Relaxed structures from a DFT study of an O vacancy near the interface of SiO2 on Si(001)

They can include metastable forms and reference structures, such as a clean host or a free molecule. Learned potentials proposed many of the starting structures, and made any amorphous part.

A periodic cell (H12O171Si332, charge +1, net moment 1 μB), relaxed in HSE06:
515
Lattice="12.1738 12.1738 0 -12.1738 12.1738 0 -0.3008 0.1299 29.8115" pbc="T T T"
O 0.961 8.325 0.03
O 0.971 20.497 0.028
O 5.996 6.095 0.128
Si -2.789 11.247 0.097
Si 9.357 11.275 0.146
O 5.968 18.253 0.131
O 3.813 13.546 0.245
Si 2.454 8.955 0.406
Si 2.462 21.112 0.425
O -1.706 10.151 0.54
O -1.751 22.301 0.52
Si 4.497 5.62 0.625
Si -5.026 10.528 0.601
Si -10.712 12.797 0.609
Si 2.263 13.096 0.564
Si -4.718 6.62 0.686
Si -0.458 7.687 0.651
Si 7.118 10.573 0.655
Si 5.286 14.093 0.719
Si 4.482 17.723 0.652
Si -4.688 18.815 0.686
Si -0.443 19.867 0.661
Si -0.32 3.911 0.764
Si -0.167 16.124 0.803
Si -2.653 3.298 0.935
Si -6.389 14.252 0.914
Si -2.482 15.508 0.901
O -2.391 12.541 0.953
O 9.846 12.505 1.055
Si 2.318 10.978 1.697
Si 3.513 7.361 1.846
Si -9.891 10.925 1.753
Si 3.518 19.508 1.842
Si -6.066 12.172 1.927
Si 6.1 12.249 1.946
Si -1.274 21.612 1.948
Si 0.963 2.395 2.001
Si -0.089 5.874 1.996
Si -4.971 8.583 1.954
Si 7.207 8.598 1.956
Si -1.252 9.436 1.962
Si 1.145 14.597 1.998
Si -3.741 17.136 2.015
Si -0.06 18.079 2.037
Si -3.78 4.983 2.071
Si -7.439 15.943 2.051
Si 4.817 15.909 2.087
Si -2.513 13.592 2.199
Si 9.606 13.585 2.259
Si 0.529 10.404 3.194
Si -8.035 11.562 3.161
Si 4.165 11.555 3.162
Si 0.49 22.557 3.232
Si 2.854 3.065 3.287
Si 1.757 6.63 3.263
Si -6.853 8.007 3.254
Si 5.324 8.017 3.252
Si -3.134 9.091 3.344
Si 1.776 18.829 3.301
Si -1.938 5.563 3.408
Si 9.036 9.093 3.356
Si -4.361 12.877 3.438
Si 2.934 15.31 3.354
Si -5.527 16.437 3.384
Si 6.628 16.461 3.436
Si -1.93 17.724 3.407
Si -0.685 1.794 3.536
Si 7.768 12.857 3.469
Si -0.592 13.934 3.451
Si 5.975 6.167 4.627
Si 1.129 8.534 4.561
Si -7.422 9.801 4.638
Si 4.746 9.803 4.646
Si -8.645 13.381 4.578
Si 3.546 13.386 4.586
Si 1.117 20.71 4.598
Si -1.34 3.702 4.745
Si 2.352 4.883 4.697
Si -6.192 6.18 4.662
Si -3.741 10.955 4.674
Si 8.43 10.959 4.693
Si -0.05 12.099 4.739
Si -1.303 15.836 4.693
Si 2.362 17.089 4.746
Si -2.53 7.347 4.781
Si -4.992 14.652 4.792
Si 7.185 14.659 4.814
Si -2.531 19.511 4.776
Si -0.077 24.278 4.755
Si 4.186 5.505 6.024
Si -0.655 7.969 6.03
Si 2.928 9.147 5.986
Si -5.587 10.369 6.022
Si 6.584 10.363 6.028
Si -10.415 12.777 6.034
Si 1.775 12.779 6.031
Si -6.859 14.004 6.029
Si 5.321 14.005 6.045
Si -0.667 20.129 6.05
Si 2.929 21.336 5.994
Si 0.513 4.302 6.052
Si -4.383 6.736 6.074
Si 10.241 11.548 6.077
Si -1.922 11.558 6.052
Si -3.118 15.241 6.076
Si 9.033 15.253 6.116
Si 0.511 16.47 6.054
Si 4.195 17.704 6.061
Si -4.387 18.891 6.057
Si 1.131 2.455 7.375
Si -3.765 4.91 7.438
Si -0.076 6.133 7.396
Si 3.56 7.335 7.372
Si 7.188 8.544 7.41
Si -4.976 8.56 7.419
Si -1.306 9.754 7.422
Si -9.826 10.966 7.396
Si 2.35 10.959 7.388
Si -6.199 12.194 7.385
Si 5.978 12.19 7.393
Si -2.518 13.4 7.4
Si 9.654 13.402 7.415
Si 1.134 14.623 7.376
Si -7.409 15.846 7.385
Si 4.765 15.849 7.398
Si -3.756 17.067 7.414
Si -0.085 18.293 7.405
Si 3.563 19.529 7.393
Si -1.311 21.919 7.437
Si -0.691 1.856 8.749
Si 2.945 3.075 8.743
Si 1.747 6.722 8.749
Si -4.361 12.81 8.736
Si 7.811 12.807 8.747
Si -0.691 14.029 8.744
Si 2.944 15.25 8.748
Si -1.909 5.519 8.753
Si -6.791 7.939 8.778
Si 5.375 7.923 8.767
Si -3.138 9.142 8.778
Si 0.52 10.394 8.759
Si -8.012 11.576 8.755
Si 4.162 11.569 8.754
Si -5.583 16.439 8.758
Si 6.584 16.446 8.775
Si -1.916 17.685 8.755
Si 1.743 18.896 8.752
Si -3.149 21.303 8.777
Si 0.518 22.564 8.765
Si -1.285 3.691 10.109
Si 2.363 4.896 10.112
Si -2.542 7.302 10.137
Si 1.114 8.546 10.089
Si -7.397 9.767 10.119
Si 4.773 9.756 10.112
Si -3.746 10.996 10.101
Si 8.422 10.988 10.101
Si -12.259 12.226 10.118
Si -0.085 12.226 10.116
Si -8.621 13.421 10.096
Si 3.551 13.416 10.094
Si -4.95 14.629 10.115
Si 7.223 14.63 10.12
Si -1.288 15.859 10.109
Si 2.363 17.071 10.115
Si -6.196 18.258 10.133
Si 5.976 18.268 10.142
Si -2.549 19.469 10.138
Si 1.112 20.718 10.093
Si 2.937 9.135 11.439
Si -6.791 14.019 11.446
Si 5.381 14.016 11.446
Si 2.938 21.31 11.439
Si -3.12 3.1 11.466
Si 0.559 4.273 11.472
Si 4.16 5.49 11.517
Si -4.364 6.673 11.508
Si -0.701 7.925 11.456
Si -5.571 10.397 11.459
Si 6.597 10.389 11.457
Si -1.923 11.626 11.454
Si 10.248 11.621 11.452
Si -10.439 12.835 11.481
Si 1.735 12.833 11.48
Si -3.121 15.272 11.466
Si 0.558 16.446 11.471
Si 4.158 17.667 11.521
Si -4.368 18.841 11.508
Si -0.706 20.096 11.454
Si -0.041 6.099 12.804
Si 3.522 7.344 12.846
Si -4.992 8.548 12.778
Si 7.178 8.542 12.778
Si -1.346 9.767 12.762
Si -9.852 10.961 12.76
Si 2.323 10.959 12.762
Si -6.183 12.224 12.823
Si 5.989 12.219 12.82
Si -2.499 13.47 12.819
Si 9.672 13.468 12.816
Si -7.377 15.811 12.848
Si 4.799 15.81 12.845
Si -0.044 18.273 12.802
Si 3.522 19.521 12.847
Si -1.349 21.938 12.761
Si 1.177 2.482 12.891
Si -3.735 4.859 12.917
Si 1.179 14.655 12.889
Si -3.736 17.031 12.918
Si -3.19 9.199 14.106
Si 8.981 9.196 14.104
Si 0.495 10.323 14.087
Si -8.042 11.554 14.117
Si 4.134 11.551 14.118
Si 0.493 22.497 14.082
Si -0.687 1.898 14.206
Si -1.824 5.506 14.179
Si 1.729 6.694 14.241
Si -6.807 7.979 14.152
Si 5.366 7.974 14.153
Si -4.351 12.923 14.153
Si 7.82 12.921 14.152
Si -0.683 14.074 14.209
Si -1.823 17.679 14.181
Si 1.728 18.869 14.238
Si -9.133 15.187 14.286
Si 3.045 15.183 14.282
Si -5.605 16.395 14.276
Si 6.57 16.394 14.275
Si -2.459 7.403 15.416
Si -3.805 11.066 15.422
Si 8.366 11.064 15.419
Si -0.101 12.152 15.418
Si -2.462 19.575 15.416
Si -0.104 24.324 15.413
Si -6.201 6.165 15.475
Si -7.407 9.786 15.527
Si 4.769 9.782 15.529
Si -6.203 18.337 15.481
Si 1.047 20.717 15.545
Si -1.256 3.709 15.63
Si 2.498 4.896 15.598
Si 1.049 8.541 15.551
Si -8.588 13.271 15.616
Si 3.591 13.27 15.616
Si -1.247 15.886 15.635
Si 2.502 17.069 15.587
Si -5.03 14.564 15.739
Si 7.141 14.561 15.742
Si -4.235 6.596 16.634
Si -4.234 18.767 16.638
Si -1.896 11.43 16.713
Si 10.275 11.43 16.71
Si 2.835 9.347 16.806
Si -9.344 9.351 16.802
Si -5.739 10.93 16.75
Si 6.437 10.923 16.753
Si -10.4 12.272 16.8
Si 1.783 12.271 16.799
Si -3.294 3.558 16.878
Si 0.679 4.317 16.922
Si -0.928 8.454 16.871
Si -3.288 15.73 16.873
Si 0.696 16.491 16.926
Si -0.928 20.629 16.864
Si 4.304 5.574 17.009
Si -6.641 13.216 16.983
Si 5.533 13.209 16.992
Si 4.305 17.746 16.998
O -3.888 5.069 17.105
O -3.885 17.239 17.105
O -1.441 9.949 17.234
O -1.443 22.122 17.232
O -9.853 10.816 17.305
O 2.325 10.814 17.302
O 0.385 5.763 17.604
O 0.418 17.939 17.612
H -7.383 16.518 17.702
H 4.789 16.519 17.695
O -4.328 7.634 17.888
H -2.144 12.308 17.886
H 10.027 12.308 17.882
O -4.326 19.8 17.896
O 3.088 8.419 18.144
O -5.299 10.161 18.143
O 6.881 10.155 18.146
O 3.079 20.591 18.137
O 1.058 3.336 18.168
O -10.898 12.933 18.2
O 1.3 12.935 18.202
O 1.092 15.51 18.169
O -2.968 3.112 18.419
O -0.842 7.832 18.377
O -2.955 15.278 18.411
O -0.833 20.005 18.368
Si 4.159 7.301 18.649
Si 4.152 19.473 18.635
Si -0.481 6.339 18.836
Si -5.146 8.685 18.791
Si 7.037 8.682 18.8
Si -0.466 18.515 18.831
O -6.631 8.074 18.942
Si 1.599 2.091 19.037
O -1.819 5.465 18.99
O 5.551 8.073 18.96
Si 1.621 14.263 19.044
O -1.799 17.63 18.964
Si -7.558 13.513 19.195
Si 4.629 13.487 19.217
O -8.964 14.361 19.227
O 3.231 14.354 19.258
Si -2.513 4.142 19.593
Si -2.501 16.317 19.577
O -7.844 12.024 19.808
O 4.316 11.999 19.819
O 3.732 6.721 20.129
O 3.73 18.892 20.115
O 0.396 6.332 20.17
O -4.344 8.843 20.179
O 7.852 8.845 20.182
O 5.692 14.225 20.194
O -6.528 14.299 20.171
O 0.39 18.515 20.177
O 0.804 1.991 20.444
O 0.803 14.156 20.437
O -3.758 16.817 20.428
O -1.41 3.394 20.464
O -3.768 4.622 20.459
O -1.405 15.574 20.463
H -10.029 11.004 20.609
H 2.127 11.003 20.634
O -6.084 17.917 20.792
O 6.088 17.921 20.791
H 2.446 20.106 21.033
H 2.406 7.954 21.076
O -3.472 11.165 21.122
O 8.712 11.169 21.14
Si -8.697 11.396 21.062
Si 3.465 11.384 21.079
O -1.568 13.044 21.132
O 10.626 13.029 21.13
O -4.15 13.665 21.08
Si -0.625 2.194 21.168
O 8.059 13.672 21.221
Si -0.623 14.37 21.164
Si 4.717 6.358 21.385
Si 4.713 18.536 21.376
Si -4.911 4.924 21.53
Si -4.049 9.708 21.512
Si 8.132 9.711 21.519
Si -5.606 14.214 21.494
Si 6.573 14.192 21.549
Si -4.889 17.109 21.514
Si -3.05 12.624 21.643
Si 0.558 19.161 21.641
Si 0.542 6.941 21.652
O 1.706 8.051 21.727
O -7.937 10.12 21.698
O 4.215 10.095 21.704
Si 9.169 12.602 21.705
O 1.75 20.242 21.682
O -0.844 7.63 22.083
O -5.443 15.705 22.097
O 6.686 15.702 22.109
O -0.803 19.907 22.056
O -7.13 7.703 22.201
O 5.054 7.694 22.214
O -8.81 12.538 22.209
O 3.369 12.521 22.23
O 4.028 5.225 22.304
O -5.434 9.793 22.326
O 6.733 9.8 22.306
O 4.019 17.406 22.292
O -2.951 9.046 22.467
O -2.959 21.231 22.5
O 0.823 5.672 22.615
Si -6.928 9.255 22.597
Si 5.247 9.251 22.596
O -6.293 13.264 22.62
O 0.804 17.909 22.633
O -0.415 2.658 22.703
O 5.873 13.257 22.68
O -0.385 14.839 22.693
O -4.41 5.821 22.781
O -4.374 18.018 22.751
O -2.177 4.629 23.195
Si -1.789 8.246 23.216
Si -7.81 13.31 23.205
Si 4.343 13.315 23.234
O -8.259 14.854 23.202
O 3.898 14.86 23.18
O -2.179 16.766 23.179
Si -1.757 20.458 23.215
O 9.202 12.617 23.325
O -3.12 12.714 23.26
Si -8.274 16.409 23.575
Si 3.888 16.413 23.561
Si -1.17 3.54 23.828
Si -1.15 15.704 23.824
Si -3.183 17.852 23.829
Si -3.222 5.666 23.864
O -2.479 7.074 24.102
O -2.402 19.238 24.067
Si 1.1 5.309 24.153
O -0.911 9.164 24.224
O -7.178 9.42 24.198
O 5.018 9.431 24.198
Si 1.098 17.51 24.157
O -0.893 21.371 24.246
O 2.488 4.524 24.288
O 2.472 16.699 24.264
O -0.848 12.433 24.462
Si -2.297 13.127 24.575
O -2.111 2.584 24.726
O -0.061 4.319 24.707
O -7.873 12.596 24.666
O 4.247 12.645 24.712
O 11.395 12.576 24.732
Si 9.899 13.155 24.671
O -2.053 14.715 24.726
O -0.069 16.521 24.703
O -7.103 16.698 24.661
O 5.051 16.703 24.656
O 1.144 6.674 25.001
O 1.708 11.997 24.988
O 1.182 18.856 25.03
O 4.865 7.062 25.142
O -10.431 12.065 25.071
O -3.735 17.334 25.247
O 4.794 19.232 25.162
O -3.762 5.114 25.276
Si -6.744 8.509 25.467
Si 5.464 8.523 25.465
O -5.121 8.51 25.633
O 7.087 8.525 25.64
Si 0.23 12.161 25.618
Si 4.988 5.622 25.844
Si -0.998 9.38 25.832
Si -11.86 12.169 25.822
Si -8.996 12.298 25.789
Si 3.093 12.282 25.785
O -3.075 12.638 25.886
O 9.047 12.7 25.941
Si 4.948 17.785 25.852
Si -0.971 21.555 25.86
O -2.586 9.418 26.124
O -2.558 21.626 26.144
O -0.253 10.755 26.296
Si 1.13 7.379 26.448
O -0.184 22.891 26.373
O 2.274 8.521 26.491
Si 1.14 19.553 26.479
O 2.258 20.725 26.532
O -0.294 8.139 26.618
Si -4.103 9.278 26.636
Si 8.097 9.299 26.648
O 0.32 13.482 26.592
O -0.3 20.287 26.627
Si -4.417 5.079 26.743
O -5.887 5.737 26.733
O 3.316 11.006 26.745
O -9.064 13.619 26.738
Si -4.363 17.284 26.718
O -5.856 17.885 26.744
O 3.723 5.267 26.761
O -4.7 10.78 26.818
O 7.479 10.783 26.834
O -8.821 11.03 26.775
O 2.911 13.562 26.768
O 3.695 17.384 26.769
O -7.359 8.982 26.894
O 4.822 8.98 26.884
O 0.524 1.162 26.973
Si -3.833 12.095 27.176
Si 8.276 12.134 27.216
O -4.592 15.748 27.161
O 7.464 15.739 27.208
Si -8.845 9.496 27.282
Si 3.326 9.478 27.255
Si 1.557 14.101 27.48
O 1.404 6.203 27.551
Si -10.337 14.096 27.617
O 1.75 15.721 27.631
O 1.415 18.382 27.582
O 1.853 3.554 27.655
O -3.416 18.1 27.748
Si 2.522 5.039 27.796
O -3.454 5.9 27.762
O -4.771 13.248 27.812
O 7.25 13.225 27.797
Si 2.492 17.172 27.811
O -4.021 8.496 28.048
O -3.99 20.684 28.055
O -2.798 11.673 28.343
O 9.317 11.768 28.398
Si -4.613 14.739 28.394
Si 7.265 14.709 28.427
Si -3.45 7.167 28.798
O 3.005 9.37 28.843
Si -3.419 19.356 28.798
O -9.157 9.404 28.873
O 1.264 13.402 28.915
O -10.17 13.53 29.132
H -0.185 4.215 29.167
H -6.151 10.463 29.195
H 6.032 10.48 29.225
H -0.093 16.481 29.198
O 3.189 5.233 29.26
O -1.929 7.446 29.346
O 5.873 14.798 29.265
O -3.298 15.059 29.251
O 3.167 17.334 29.278
O -5.9 14.895 29.421
O 8.529 14.994 29.384
O -1.899 19.607 29.351
